Relaxed surfaces of Zr6Br12Si (R-3)

Miller indices refer to the conventional cell with roughly a = 13.7 Å, c = 9.4 Å. A slab's termination, or an adsorbate's site, needn't be the most stable one. Unless it was free, the lattice is the bulk crystal's, which may come from another functional.

A (10-11) slab (24 Br, 2 Si and 12 Zr atoms), relaxed in r2SCAN+rVV10:
38
Lattice="8.5542 0 0 -2.5461 8.1665 0 0 0 29.2976" pbc="T T F"
Br 2.592 6.304 7.465
Br 5.236 3.425 8.034
Br 7.705 0.544 8.688
Zr 4.964 6.015 8.689
Br -0.83 6.013 9.267
Br 1.659 3.16 9.76
Zr 1.995 5.8 10.048
Br 4.293 0.473 10.393
Zr 4.209 3.398 10.533
Si 4.268 5.81 10.996
Zr 6.902 0.081 11.279
Br 6.806 3.005 11.474
Zr 6.582 5.833 11.83
Br 0.888 0.299 12.1
Br 0.83 5.625 12.578
Br 3.427 2.9 13.261
Zr 3.598 5.684 13.333
Br 5.932 0.134 13.805
Br 6.023 5.403 14.41
Br -0.015 2.763 14.887
Br 0.076 8.032 15.493
Zr 2.41 2.483 15.964
Br 2.581 5.267 16.037
Br 5.178 2.542 16.72
Br 5.12 7.868 17.198
Zr -0.574 2.334 17.467
Br -0.798 5.162 17.824
Zr -0.894 8.085 18.019
Si 1.74 2.356 18.301
Zr 1.799 4.768 18.765
Br 1.715 7.693 18.904
Zr 4.013 2.366 19.249
Br 4.349 5.006 19.538
Br 6.838 2.153 20.031
Zr 1.044 2.152 20.608
Br -1.696 7.623 20.61
Br 0.772 4.742 21.264
Br 3.416 1.862 21.833

A (01-12) slab (36 Br, 3 Si and 18 Zr atoms), relaxed in r2SCAN+rVV10:
57
Lattice="8.5542 0 0 0 13.7808 0 0 0 31.2517" pbc="T T F"
Br 7.79 13.243 7.537
Br 5.123 2.275 8.55
Br 4.237 12.075 8.859
Zr 7.478 1.35 9.45
Zr 6.782 11.998 9.707
Br 1.7 1.053 9.931
Br 0.746 11.154 10.245
Zr 4.533 0.456 10.447
Br 7.701 3.64 10.885
Si 6.787 13.774 11.347
Br 5.974 10.079 11.638
Br 5.223 6.365 11.863
Zr 0.565 13.287 11.987
Br 4.295 2.671 12.296
Br 3.382 12.741 12.521
Zr 6.913 1.896 12.859
Br 2.532 9.058 12.898
Br 1.669 5.263 13.223
Zr 6.16 12.387 13.245
Br 0.904 1.613 13.628
Zr 4.959 8.277 13.72
Zr 4.227 5.06 13.987
Br 0.024 11.589 13.986
Br 7.725 7.946 14.338
Br 6.824 4.249 14.573
Zr 1.986 7.343 14.881
Br 5.93 0.583 15.013
Br 5.103 10.593 15.254
Si 4.277 6.89 15.626
Br 3.451 3.188 15.997
Br 2.625 13.198 16.238
Zr 6.568 6.438 16.371
Br 1.73 9.532 16.678
Br 0.829 5.835 16.913
Br 8.53 2.192 17.266
Zr 4.328 8.72 17.264
Zr 3.596 5.504 17.531
Br 7.651 12.167 17.624
Zr 2.394 1.393 18.007
Br 6.885 8.517 18.028
Br 6.022 4.723 18.353
Zr 1.642 11.885 18.392
Br 5.172 1.04 18.731
Br 4.259 11.11 18.956
Zr 7.99 0.494 19.264
Br 3.332 7.416 19.388
Br 2.58 3.702 19.614
Si 1.767 0.007 19.904
Br 0.853 10.141 20.367
Zr 4.021 13.325 20.804
Br 7.808 2.626 21.007
Br 6.854 12.728 21.32
Zr 1.772 1.782 21.544
Zr 1.076 12.431 21.802
Br 4.317 1.706 22.393
Br 3.431 11.506 22.701
Br 0.764 0.538 23.714

A (0001) slab (48 Br, 4 Si and 24 Zr atoms), relaxed in r2SCAN+rVV10:
76
Lattice="13.7808 0 0 6.8904 11.9345 0 0 0 30.7336" pbc="T T F"
Br 14.326 2.263 7.56
Br 8.578 10.331 7.56
Br 18.439 11.275 7.56
Zr 1.767 0.526 9.223
Zr 12.442 1.267 9.223
Zr 6.463 10.142 9.223
Br 10.147 0.937 10.647
Br 2.628 2.678 10.647
Br 15.452 6.379 10.635
Br 11.579 7.297 10.635
Br 7.896 8.32 10.647
Br 14.311 10.193 10.635
Br 12.726 3.669 10.716
Br 18.021 9.186 10.716
Br 10.596 11.013 10.716
Si 0 0 10.804
Zr 14.291 1.894 12.24
Zr 8.275 10.545 12.24
Zr 18.776 11.43 12.24
Zr 13.334 6.096 12.263
Zr 15.615 8.5 12.263
Zr 12.393 9.273 12.263
Br 8.527 2.418 13.748
Br 4.721 3.341 13.748
Br 7.423 6.175 13.748
Br 14.849 4.298 13.752
Si 13.781 7.956 13.801
Br 10.078 8.86 13.752
Br 16.415 10.711 13.752
Br 2.195 0.6 13.861
Br 12.163 1.601 13.861
Br 11.124 5.211 13.854
Br 17.487 7.028 13.854
Br 6.313 9.733 13.861
Br 12.732 11.63 13.854
Zr 15.167 6.637 15.339
Zr 11.946 7.416 15.339
Zr 14.23 9.816 15.339
Zr 6.441 2.119 15.395
Zr 8.725 4.519 15.395
Zr 5.505 5.297 15.395
Br 7.939 0.305 16.879
Br 14.359 2.201 16.872
Si 6.89 3.978 16.933
Br 3.184 4.906 16.879
Br 9.547 6.723 16.879
Br 8.508 10.333 16.872
Br 18.476 11.334 16.872
Br 4.256 1.224 16.981
Br 10.593 3.074 16.981
Br 13.248 5.759 16.985
Br 5.822 7.636 16.981
Br 15.95 8.594 16.985
Br 12.144 9.516 16.985
Zr 1.896 0.505 18.494
Zr 12.396 1.389 18.494
Zr 8.278 2.662 18.47
Zr 5.056 3.435 18.47
Zr 7.337 5.838 18.47
Zr 6.38 10.04 18.494
Si 0 0 19.93
Br 10.076 0.921 20.017
Br 2.65 2.748 20.017
Br 7.945 8.265 20.017
Br 6.36 1.742 20.099
Br 12.775 3.615 20.086
Br 9.092 4.637 20.099
Br 5.219 5.556 20.099
Br 18.043 9.256 20.086
Br 10.524 10.998 20.086
Zr 14.208 1.793 21.51
Zr 8.229 10.668 21.51
Zr 18.905 11.408 21.51
Br 2.232 0.66 23.174
Br 12.093 1.604 23.174
Br 6.345 9.671 23.174

A (31-42) slab (48 Br, 4 Si and 24 Zr atoms), relaxed in r2SCAN+rVV10:
76
Lattice="8.5542 0 0 1.6301 22.3013 0 0 0 28.6433" pbc="T T F"
Br 6.818 12.08 7.441
Br 1.785 13.78 7.476
Br 8.502 8.711 7.596
Br 3.328 10.374 7.583
Zr 9.357 11.29 7.891
Zr 7.08 12.121 10.107
Zr 1.494 13.593 10.146
Br 2.514 7.694 10.163
Br 5.951 9.538 10.222
Br 9.352 19.652 10.176
Br 4.367 21.417 10.157
Zr 8.699 8.921 10.303
Zr 3.11 10.323 10.325
Si 9.375 11.246 10.316
Br 4.272 12.862 10.286
Br 7.629 14.725 10.297
Br 2.555 16.283 10.31
Br 5.88 18.022 10.303
Zr 3.358 18.972 10.582
Zr 0.921 11.014 12.748
Br 5.217 6.76 12.839
Zr 4.03 21.253 12.829
Br 8.539 0.078 12.889
Br 1.673 4.997 12.878
Br 8.443 8.549 12.943
Br 1.673 13.797 12.936
Zr 9.635 19.756 12.894
Br 3.448 1.635 12.997
Br 6.762 3.374 12.996
Br 3.475 10.298 12.998
Br 6.859 11.996 13.003
Br 5.133 15.39 13.033
Br 8.495 17.217 12.979
Si 3.373 18.873 12.977
Br 6.812 20.55 12.978
Zr 2.714 16.495 13.125
Zr 5.673 18.01 13.051
Zr 4.234 4.316 13.273
Zr 3.404 18.797 15.371
Zr 4.924 6.617 15.519
Zr 1.965 5.103 15.592
Br 2.505 7.723 15.61
Br 9.334 11.117 15.64
Br 4.163 12.815 15.645
Br 9.43 19.739 15.648
Br 4.19 21.478 15.646
Br 0.826 2.563 15.666
Zr 6.557 3.356 15.75
Si 4.265 4.239 15.667
Br 7.697 5.896 15.664
Br 5.965 9.316 15.707
Br 7.75 14.564 15.7
Br 6.024 0.734 15.754
Zr 3.608 1.86 15.814
Br 2.421 16.353 15.804
Br 5.965 18.116 15.765
Zr 6.717 12.098 15.895
Zr 4.28 4.141 18.061
Br 1.758 5.091 18.34
Br 5.083 6.83 18.333
Br 8.564 8.388 18.346
Si 6.817 11.867 18.327
Zr 4.528 12.79 18.318
Zr 7.494 14.191 18.341
Br 3.366 10.25 18.357
Br 1.687 13.575 18.421
Br 3.271 1.696 18.487
Br 6.84 3.46 18.467
Zr 6.144 9.519 18.498
Zr 9.112 10.992 18.536
Br 5.124 15.419 18.48
Zr 6.836 11.822 20.752
Br 7.691 14.402 21.048
Br 4.31 12.739 21.06
Br 5.854 9.333 21.168
Br 0.82 11.033 21.203

A (3-1-21) slab (36 Br, 3 Si and 18 Zr atoms), relaxed in r2SCAN+rVV10:
57
Lattice="8.5542 0 0 0.916 14.8463 0 0 0 30.0946" pbc="T T F"
Br 8.627 12.266 7.583
Br 6.069 9.507 7.744
Zr 8.427 9.916 8.943
Br 5.253 12.983 9.085
Br 2.624 10.236 9.448
Br 8.728 7.35 9.674
Zr 7.783 13.091 10.041
Zr 5.474 10.472 10.194
Br 1.772 13.821 10.553
Si 7.743 10.889 11.067
Br 5.111 8.027 11.29
Br 2.618 5.257 11.653
Zr 1.499 11.433 11.734
Br 8.591 2.584 11.775
Zr 7.664 8.564 11.82
Br 6.819 14.548 12.099
Br 4.309 11.589 12.48
Br 1.706 8.772 12.86
Zr 2.415 2.901 12.972
Zr 7.087 12.072 13.108
Br 7.751 6.036 13.199
Br 5.174 3.219 13.51
Br 2.636 0.354 13.765
Zr 1.832 6.161 14.134
Br 0.957 12.366 14.176
Zr 7.983 3.409 14.27
Br 6.897 9.605 14.447
Br 4.359 6.774 14.766
Si 1.731 3.883 15.047
Br 7.657 0.992 15.329
Br 6.036 13.007 15.648
Zr 4.034 4.357 15.825
Br 3.422 10.246 15.919
Zr 1.63 1.605 15.961
Br 0.826 7.412 16.33
Br 6.842 4.547 16.584
Br 4.266 1.73 16.895
Zr 5.845 10.54 16.987
Zr 1.047 4.865 17.123
Br 2.672 13.84 17.234
Br 8.623 11.023 17.614
Br 6.113 8.063 17.995
Br 3.426 5.181 18.319
Zr 5.269 14.047 18.275
Br 0.844 2.509 18.442
Zr 2.879 11.179 18.361
Br 7.821 14.585 18.805
Si 5.19 11.723 19.028
Br 2.606 8.791 19.541
Zr 7.458 12.14 19.9
Zr 5.15 9.521 20.054
Br 3.288 0.415 20.42
Br 1.754 12.376 20.647
Br 7.679 9.629 21.009
Zr 4.505 12.696 21.152
Br 6.864 13.105 22.351
Br 4.305 10.346 22.512

A (21-31) slab (36 Br, 3 Si and 18 Zr atoms), relaxed in r2SCAN+rVV10:
57
Lattice="8.5542 0 0 -0.916 14.8463 0 0 0 29.3549" pbc="T T F"
Br 5.949 1.94 7.548
Br 0.775 3.58 7.831
Br 4.265 5.283 7.998
Zr 6.803 4.426 8.3
Br 7.784 6.95 8.338
Br 8.519 0.482 9.889
Zr 6.148 1.661 10.248
Br 3.399 2.286 10.279
Zr 0.559 3.04 10.519
Zr 4.528 4.846 10.628
Si 6.821 3.945 10.678
Br 1.719 5.545 10.933
Zr 7.495 6.284 10.931
Br 5.076 7.373 11.283
Br -0.006 8.894 11.583
Br 3.31 10.616 11.886
Br 6.771 12.216 12.078
Zr 0.78 11.481 12.338
Br 1.755 13.965 12.354
Br 5.898 0.825 12.781
Zr 6.926 3.285 13.03
Br 0.927 2.541 13.145
Br 4.31 4.204 13.458
Br 7.673 5.982 13.713
Br 2.576 7.524 14.09
Zr 0.159 8.595 14.393
Br 5.935 9.322 14.384
Zr 3.113 10.094 14.591
Si 0.815 10.964 14.677
Zr 7.071 11.833 14.764
Br 4.249 12.605 14.971
Zr 1.472 13.332 14.962
Br 7.608 14.403 15.265
Br 3.427 1.099 15.641
Br 6.791 2.877 15.897
Br 1.619 4.54 16.209
Zr 4.174 3.795 16.325
Br 5.202 6.256 16.574
Br -0.125 7.962 17
Zr 0.85 10.446 17.017
Br 3.413 9.711 17.276
Br 6.875 11.311 17.469
Br 1.636 13.033 17.772
Br 5.108 14.554 18.071
Zr 3.606 0.797 18.424
Br 0.827 1.535 18.422
Zr 6.572 2.234 18.727
Si 4.279 3.136 18.677
Zr 1.987 4.041 18.836
Br 7.701 4.795 19.076
Zr 4.953 5.42 19.107
Br 2.581 6.598 19.466
Br 3.316 0.131 21.017
Zr 4.297 2.655 21.055
Br 6.835 1.798 21.357
Br 1.771 3.5 21.524
Br 5.151 5.141 21.807

A (11-20) slab (24 Br, 2 Si and 12 Zr atoms), relaxed in r2SCAN+rVV10:
38
Lattice="8.5542 0 0 3.4621 8.767 0 0 0 29.3268" pbc="T T F"
Br 2.621 3.995 7.586
Br 7.796 5.35 8.586
Br 8.595 1.658 8.998
Zr 10.328 5.87 9.384
Br 4.318 6.743 9.511
Zr 2.412 2.529 9.87
Br 5.164 3.061 10.183
Br 9.371 8.099 10.563
Zr 8.003 3.635 10.734
Si 1.738 4.372 11.289
Br 2.655 0.631 11.745
Zr 4.038 5.179 11.662
Br 6.847 5.676 12.243
Zr 9.623 6.339 12.586
Br 7.634 1.995 12.844
Zr 1.633 2.714 13.083
Br 3.488 7.115 13.411
Br 4.253 3.329 13.879
Br 8.585 8.354 14.405
Br 9.439 4.797 14.922
Br 1.755 1.055 15.448
Br 5.982 6.035 15.916
Zr 4.375 1.67 16.244
Br 6.928 2.389 16.483
Zr 8.402 6.811 16.741
Br 11.178 7.475 17.083
Br 3.353 3.752 17.582
Zr 5.432 7.972 17.664
Si 4.27 0.011 18.038
Zr 6.559 0.749 18.593
Br 8.653 5.052 18.763
Br 0.845 1.322 19.144
Zr 3.596 1.855 19.457
Br 5.152 6.407 19.816
Zr 7.696 7.281 19.943
Br 5.967 2.725 20.328
Br 10.229 7.801 20.74
Br 3.387 0.389 21.741

A (3-2-12) slab (48 Br, 4 Si and 24 Zr atoms), relaxed in r2SCAN+rVV10:
76
Lattice="10.1385 0 0 -4.2964 15.6405 0 0 0 32.4023" pbc="T T F"
Br 2.222 13.649 7.507
Br 5.717 13.537 8.87
Br 7.98 1.074 9.058
Zr 3.388 12.351 9.537
Br 1.383 10.551 9.641
Zr 1.692 15.034 9.794
Br -0.805 14.022 9.875
Br 7.316 7.609 10.774
Zr 4.798 15.093 10.92
Br 5.03 10.699 11.206
Zr 0.677 12.422 11.397
Br 5.157 1.313 11.512
Si 2.831 13.617 11.549
Br 0.664 7.634 12.099
Br -1.487 10.811 12.342
Br -3.394 14.055 12.459
Br 8.778 1.482 12.678
Zr -1.608 6.36 12.814
Zr 6.587 9.01 12.975
Br 6.573 4.551 13.065
Zr 4.553 12.777 13.086
Zr 2.436 15.444 13.14
Br 4.274 7.714 13.327
Br 1.973 10.899 13.46
Br 0.086 14.086 13.837
Br 2.263 1.629 13.966
Zr -0.169 9.196 14.204
Br 0.042 4.684 14.349
Si 7.97 7.836 14.642
Br 5.766 10.908 14.845
Zr 5.987 6.418 14.927
Br 3.715 14.156 15.171
Br 5.819 1.602 15.269
Br 3.689 4.785 15.584
Zr 3.479 0.237 15.911
Br 1.501 7.892 15.854
Br -0.716 11.071 16.085
Zr 1.561 2.984 16.168
Zr -0.788 6.585 16.235
Br -2.807 14.139 16.317
Br 9.411 1.677 16.548
Zr 7.433 9.333 16.491
Br 7.223 4.784 16.818
Br 5.092 7.968 17.134
Br 2.9 11.054 17.231
Zr 4.924 3.152 17.475
Br 0.849 14.302 17.558
Si 2.942 1.734 17.76
Br 0.731 4.886 18.053
Zr 0.941 0.374 18.198
Br -1.49 7.941 18.436
Br 6.529 11.124 18.565
Br 4.642 14.311 18.942
Br 6.637 1.855 19.075
Br 4.339 5.019 19.338
Zr 4.179 9.766 19.263
Zr 2.062 12.433 19.316
Zr 4.325 0.56 19.428
Zr 2.381 3.209 19.588
Br 2.133 8.088 19.724
Br -0.129 11.155 19.943
Br -2.037 14.399 20.061
Br 0.109 1.936 20.303
Br 5.755 8.256 20.891
Si 3.784 11.593 20.853
Zr 5.938 12.788 21.005
Br 1.585 14.511 21.196
Zr 1.817 10.117 21.483
Br 3.595 1.96 21.628
Br -2.719 11.188 22.527
Zr 4.923 10.176 22.609
Br 5.232 14.659 22.761
Zr 3.227 12.859 22.865
Br 2.931 8.496 23.345
Br 0.898 11.673 23.533
Br 4.393 11.561 24.895

A (12-32) slab (48 Br, 4 Si and 24 Zr atoms), relaxed in r2SCAN+rVV10:
76
Lattice="10.1385 0 0 4.2964 15.6405 0 0 0 31.8864" pbc="T T F"
Br 5.745 13.37 7.545
Br 9.249 12.415 8.356
Br 2.331 1.381 8.551
Zr 7.73 14.588 8.952
Br 5.731 0.23 9.569
Br 6.371 10.487 9.875
Zr 5.259 12.935 10.137
Br 13.631 14.966 10.175
Br 6.593 3.833 10.731
Zr 1.473 0.502 10.909
Zr 8.422 11.984 10.898
Br 10.178 2.91 11.449
Si 7.03 14.068 11.351
Br 10.864 12.836 11.705
Br 7.255 7.362 12.008
Zr 9.226 14.955 11.993
Zr 8.579 5.05 12.079
Br 3.711 1.828 12.302
Br 4.407 11.94 12.716
Br 10.822 6.368 12.782
Br 7.239 0.809 12.985
Br 8.162 10.624 13.201
Zr 5.99 3.268 13.311
Br 4.321 5.364 13.503
Zr 6.941 12.908 13.516
Br 5.02 15.632 13.633
Zr 9.356 2.286 14.098
Br 11.668 9.828 14.068
Si 7.98 4.323 14.296
Zr 6.62 6.365 14.454
Br 8.799 14.421 14.637
Br 5.155 8.834 14.84
Br 1.489 3.351 15.04
Zr 9.959 5.434 15.222
Zr 3.52 11.093 15.33
Br 12.37 13.436 15.389
Br 8.735 7.871 15.615
Br 5.082 2.3 15.779
Br 5.83 12.415 16.108
Br 2.176 6.844 16.271
Br 8.68 1.279 16.497
Zr 7.392 3.622 16.557
Zr 11.091 9.281 16.665
Br 9.423 11.364 16.846
Br 5.757 5.881 17.047
Br 2.113 0.294 17.249
Zr 4.291 8.35 17.432
Si 2.931 10.392 17.591
Br 9.382 4.887 17.818
Zr 11.694 12.429 17.788
Br 10.187 14.723 18.253
Zr 3.97 1.807 18.37
Br 6.591 9.351 18.383
Zr 4.921 11.447 18.575
Br 2.749 4.091 18.685
Br 13.811 13.906 18.901
Br 10.228 8.347 19.105
Br 6.504 2.775 19.17
Br 7.201 12.887 19.584
Zr 12.471 9.665 19.807
Br 3.656 7.353 19.878
Zr 5.982 15.4 19.893
Br 10.186 1.879 20.181
Br 10.871 11.805 20.437
Si 3.881 0.646 20.535
Zr 2.489 2.731 20.988
Zr 9.438 14.213 20.977
Br 4.318 10.882 21.155
Zr 5.653 1.78 21.75
Br 11.715 15.389 21.711
Br 4.541 4.228 22.012
Br 5.18 14.484 22.318
Zr 3.181 0.126 22.935
Br 8.58 13.334 23.335
Br 1.662 2.3 23.531
Br 5.167 1.345 24.342

A (02-21) slab (36 Br, 3 Si and 18 Zr atoms), relaxed in r2SCAN+rVV10:
57
Lattice="10.1385 0 0 -0.7728 10.1091 0 0 0 32.1792" pbc="T T F"
Br 5.755 3.297 7.515
Br 9.256 2.099 7.989
Br 5.561 9.95 8.837
Zr 7.756 3.991 9.229
Br 6.646 6.414 9.57
Zr 5.258 2.097 9.849
Br -0.091 5.016 10.24
Zr 8.407 0.912 10.272
Br 3.511 4.028 10.527
Br 0.725 1.448 11.292
Si 7.046 2.771 11.35
Zr 5.803 4.887 11.58
Br 4.37 0.383 11.989
Br 7.339 9.019 12.038
Zr 9.245 3.37 12.25
Br 0.755 8.033 12.565
Zr 6.914 1.002 13.05
Br 4.36 6.931 12.975
Br 8.042 5.634 13.372
Br 1.432 4.464 13.691
Br 5.046 3.529 14.022
Zr 2.735 8.834 14.191
Br 8.794 2.037 14.59
Zr 0.19 6.664 14.807
Br 2.173 0.898 14.994
Zr 3.518 5.541 15.233
Br 5.024 9.853 15.363
Br 8.647 8.552 15.699
Si 2.148 7.403 16.09
Br 5.788 6.254 16.48
Br 9.411 4.953 16.816
Zr 0.778 9.265 16.947
Br 2.896 3.799 17.185
Zr 4.106 8.141 17.372
Br 6.414 2.66 17.589
Zr 1.561 5.971 17.989
Br 0.023 1.168 18.157
Br 3.637 0.232 18.488
Br 6.393 9.172 18.807
Zr 8.294 3.695 19.129
Br -0.064 7.875 19.204
Br 3.542 6.772 19.614
Zr 5.963 1.326 19.929
Br 7.096 5.786 20.141
Br 0.7 4.313 20.191
Zr 8.632 9.919 20.599
Si 8.162 1.925 20.829
Br 4.344 3.249 20.887
Br 1.558 0.669 21.652
Zr 6.801 3.785 21.907
Br 4.387 9.789 21.939
Zr -0.189 2.6 22.33
Br 7.789 8.391 22.61
Zr 7.452 0.706 22.95
Br 8.874 4.856 23.342
Br 5.952 2.597 24.19
Br 9.452 1.399 24.665

A (4-3-11) slab (48 Br, 4 Si and 24 Zr atoms), relaxed in r2SCAN+rVV10:
76
Lattice="10.1385 0 0 3.5236 16.3199 0 0 0 30.7405" pbc="T T F"
Br 0.689 2.052 7.521
Br 4.195 0.78 7.587
Br 4.812 14.67 7.644
Zr 0.198 0.152 9.334
Zr 2.683 2.159 9.369
Zr 6.873 15.233 9.362
Br 6.587 12.726 10.31
Br 1.596 4.359 10.48
Br 9.315 15.434 10.531
Br 8.591 1.776 10.585
Br 4.981 2.825 10.63
Br 10.11 11.673 10.668
Br 10.804 7.971 10.755
Br 3.576 10.425 10.775
Br 12.994 14.159 10.82
Si 1.962 0.308 10.996
Zr 0.738 2.263 11.878
Zr 4.16 0.65 12.026
Zr 5.414 14.373 11.984
Zr 9.613 9.734 12.427
Zr 12.134 11.941 12.44
Zr 2.678 8.557 12.493
Br 6.465 1.282 13.739
Br 5.778 5.038 13.677
Br 10.097 0.259 13.786
Br 2.953 2.486 13.779
Br 9.402 3.833 13.77
Br 2.15 6.27 13.805
Br 8.633 7.515 13.811
Br 5.015 8.783 13.812
Br 7.881 11.222 13.817
Br 7.237 14.962 13.82
Si 11.507 10.047 13.885
Br 4.276 12.559 13.881
Br 10.816 13.817 13.861
Zr 10.16 11.603 15.226
Zr 10.976 8.092 15.277
Zr 3.363 10.325 15.297
Zr 5.23 3.086 15.443
Zr 8.572 1.807 15.514
Zr 7.756 5.318 15.464
Br 4.316 0.852 16.86
Br 0.712 2.189 16.924
Si 7.225 3.364 16.856
Br 3.578 4.627 16.929
Br 10.099 5.896 16.93
Br 6.442 7.141 16.936
Br 4.879 14.769 16.92
Br 11.439 15.914 16.879
Br 9.33 9.577 16.971
Br 5.639 10.925 16.962
Br 12.267 12.129 17.001
Br 8.634 13.151 16.955
Br 2.814 8.373 17.063
Zr 5.915 4.854 18.248
Zr 6.597 1.47 18.301
Zr 9.119 3.677 18.314
Zr 4.432 12.761 18.715
Zr 6.702 15.358 18.756
Zr 7.855 11.148 18.862
Si 6.631 13.103 19.744
Br 9.261 15.571 19.92
Br 5.017 2.986 19.966
Br 7.928 5.44 19.986
Br 8.621 1.738 20.072
Br 3.612 10.586 20.111
Br 10.14 11.635 20.156
Br 12.94 14.296 20.21
Br 6.997 9.052 20.26
Br 2.006 0.685 20.43
Zr 5.91 11.252 21.371
Zr 8.395 13.259 21.406
Zr 5.243 14.497 21.379
Br 7.305 15.06 23.096
Br 7.904 11.359 23.22
Br 4.398 12.631 23.153

A (13-41) slab (48 Br, 4 Si and 24 Zr atoms), relaxed in r2SCAN+rVV10:
76
Lattice="10.1385 0 0 3.5236 16.3199 0 0 0 31.5639" pbc="T T F"
Br 10.758 11.037 7.591
Br 2.084 7.661 8.16
Zr 2.618 10.131 9.18
Br 8.729 8.365 9.329
Br 3.449 12.701 9.43
Br 5.121 9.363 9.79
Zr 9.638 10.846 10.049
Br 9.983 13.528 10.258
Br 1.412 1.521 10.639
Zr 11.061 7.811 10.561
Br 6.409 14.427 11.271
Si 11.6 10.013 11.444
Zr 12.009 12.423 11.627
Br 2.964 6.474 11.703
Br 7.666 10.945 11.873
Zr 3.657 9.03 11.986
Zr 3.429 0.563 12.21
Br 12.897 15.176 12.243
Br 4.302 3.08 12.552
Br 9.411 7.481 12.903
Br 4.226 11.78 13.002
Zr 10.344 1.321 13.064
Zr 9.848 10.274 13.147
Br 9.282 16.025 13.249
Br 10.79 3.926 13.458
Zr 5.091 14.443 13.62
Br 5.794 8.222 13.712
Br 10.714 12.615 14.019
Si 2.127 0.438 14.241
Br 7.191 4.724 14.417
Br 2.361 8.963 14.587
Zr 2.715 2.766 14.776
Br 7.09 13.274 14.962
Br 8.612 1.226 15.112
Zr 7.831 7.177 15.291
Br 3.581 5.478 15.387
Zr 7.635 15.864 15.394
Br 8.668 9.802 15.699
Br 3.448 14.111 15.865
Br 5.012 2.114 16.177
Zr 4.482 8.048 16.17
Zr 0.762 0.415 16.273
Br 10.12 6.366 16.452
Br 5.026 10.639 16.602
Zr 5.878 4.826 16.787
Br 9.756 14.949 16.977
Br 1.402 2.869 17.147
Si 6.466 7.154 17.323
Br 11.541 11.298 17.545
Zr 7.026 9.469 17.944
Br 6.322 15.69 17.852
Br 7.942 3.666 18.106
Br 2.834 7.888 18.315
Zr 12.407 13.638 18.417
Zr 8.387 6.272 18.5
Br 7.891 12.132 18.562
Br 9.321 0.112 18.661
Br 4.291 4.512 19.012
Br 9.358 8.736 19.321
Zr 5.164 7.029 19.354
Zr 8.459 14.883 19.578
Br 4.45 12.968 19.691
Br 5.629 1.118 19.861
Zr 10.246 11.489 19.936
Si 10.655 13.899 20.12
Br 5.708 9.485 20.293
Br 7.181 6.071 20.925
Zr 11.194 16.102 21.003
Br 12.272 10.384 21.306
Zr 12.617 13.066 21.515
Br 6.996 14.55 21.774
Br 8.667 11.211 22.134
Br 3.388 15.548 22.235
Zr 9.498 13.781 22.384
Br 10.033 16.251 23.404
Br 11.497 12.876 23.973

A (10-10) slab (36 Br, 3 Si and 18 Zr atoms), relaxed in r2SCAN+rVV10:
57
Lattice="9.4258 0 0 0 13.7808 0 0 0 30.3359" pbc="T T F"
Br 1.522 7.91 7.601
Br 1.573 4.252 8.539
Br 4.621 6.387 8.989
Zr 0.159 6.428 9.409
Br 7.82 8.474 9.553
Zr 2.86 8.23 9.927
Br 7.731 4.664 10.258
Br 1.481 10.531 10.27
Zr 2.98 5.111 10.668
Br 7.794 1.026 11.534
Si 1.495 6.83 11.545
Br 4.691 9.257 11.618
Zr 9.419 8.763 11.694
Br 1.437 3.218 12.139
Zr 9.087 5.421 12.378
Br 7.873 11.137 12.418
Br 4.776 5.247 12.664
Br 1.615 13.261 12.928
Zr 3.358 7.461 13.05
Br 7.688 7.453 13.336
Zr 6.394 13.325 13.327
Br 4.706 1.61 13.533
Zr 9.351 1.37 13.787
Br 1.48 9.571 13.933
Br 7.861 3.684 14.283
Br 4.736 11.594 14.531
Zr 0.009 11.956 14.614
Br 1.658 5.933 14.813
Si 7.855 0 15.168
Br 4.625 7.847 15.523
Zr 6.275 1.825 15.722
Br 1.548 2.187 15.805
Br 7.848 10.096 16.053
Br 4.804 4.21 16.403
Zr 6.358 12.411 16.549
Br 1.578 12.171 16.802
Zr 9.316 0.456 17.009
Br 8.022 6.328 17
Zr 2.926 6.319 17.286
Br 4.669 0.52 17.408
Br 1.508 8.534 17.672
Br 7.837 2.643 17.918
Zr 6.622 8.36 17.958
Br 4.847 10.562 18.197
Zr 6.291 5.018 18.642
Br 1.593 4.524 18.717
Si 4.789 6.951 18.791
Br 7.916 12.754 18.802
Zr 3.304 8.67 19.667
Br 4.803 3.249 20.066
Br 7.979 9.116 20.078
Zr 3.424 5.551 20.409
Br 7.89 5.307 20.783
Zr 6.125 7.353 20.927
Br 1.663 7.394 21.347
Br 4.711 9.529 21.797
Br 4.762 5.871 22.735
